Relaxed structures: P4/mmm MnAl(101) on P63/mmc Ru(0001)

1 cell of MnAl(101) on 4 of Ru(0001), with [010] along [11-20]; the film is strained by +4.1% and −3.3% in the plane and −0.4% along its normal. The learned potential PET-MAD placed the film on the substrate, for up to three pairs of terminations. DFT then relaxed up to 6 Å on each side of the interface, with the rest of the substrate held and the rest of the film rigid, and the same atoms of each slab alone.

The interface (12 Al, 12 Mn and 24 Ru atoms), relaxed in r2SCAN+rVV10:
48
Lattice="2.6992 0 0 0 9.3502 0 0 0 38.4" pbc="T T F"
Ru 0.001 1.557 7.444
Ru 1.35 3.895 7.444
Ru 0.001 6.232 7.444
Ru 1.35 8.57 7.444
Ru 1.35 0.779 9.496
Ru 0 3.117 9.496
Ru 1.35 5.455 9.496
Ru 0 7.792 9.496
Ru 2.699 1.557 11.648
Ru 1.349 3.895 11.648
Ru 2.699 6.232 11.648
Ru 1.349 8.57 11.648
Ru 1.349 0.759 13.802
Ru 2.699 3.094 13.806
Ru 1.349 5.434 13.802
Ru 2.699 7.769 13.806
Ru 2.699 1.544 15.922
Ru 1.349 3.878 15.915
Ru 2.699 6.219 15.922
Ru 1.349 8.553 15.915
Ru 1.349 0.745 18.016
Ru 2.699 3.114 17.995
Ru 1.349 5.42 18.016
Ru 2.699 7.789 17.995
Al 0 1.551 20.136
Al 0 6.226 20.137
Mn 1.35 3.873 20.187
Mn 1.35 8.548 20.187
Mn 1.35 2.191 22.38
Al 0.001 4.535 22.388
Mn 1.35 6.866 22.38
Al 0.001 9.21 22.388
Mn 1.35 0.505 24.584
Al 0.001 2.843 24.581
Mn 1.35 5.18 24.584
Al 0.001 7.518 24.581
Al 0.001 1.172 26.791
Mn 1.351 3.51 26.791
Al 0.001 5.847 26.791
Mn 1.351 8.185 26.791
Mn 1.351 1.706 28.968
Al 0.001 4.043 28.968
Mn 1.351 6.381 28.968
Al 0.001 8.719 28.968
Al 0.001 2.24 31.145
Mn 1.351 4.577 31.145
Al 0.001 6.915 31.145
Mn 1.351 9.252 31.145

The strained slab of P4/mmm MnAl(101) alone (12 Al and 12 Mn atoms), relaxed in r2SCAN+rVV10:
24
Lattice="2.6992 0 0 0 9.3502 0 0 0 24" pbc="T T F"
Al 0.007 1.242 6.385
Mn 1.356 3.607 6.413
Al 0.007 5.917 6.385
Mn 1.356 8.282 6.413
Mn 1.356 1.933 8.686
Al 0.007 4.287 8.663
Mn 1.356 6.608 8.686
Al 0.007 8.962 8.663
Mn 1.356 0.227 10.876
Al 0.007 2.564 10.876
Mn 1.356 4.902 10.876
Al 0.007 7.239 10.876
Al 0.007 0.89 13.088
Mn 1.356 3.228 13.088
Al 0.007 5.566 13.088
Mn 1.356 7.903 13.088
Mn 1.356 1.424 15.265
Al 0.007 3.762 15.265
Mn 1.356 6.099 15.265
Al 0.007 8.437 15.265
Al 0.007 1.958 17.443
Mn 1.356 4.295 17.443
Al 0.007 6.633 17.443
Mn 1.356 8.97 17.443
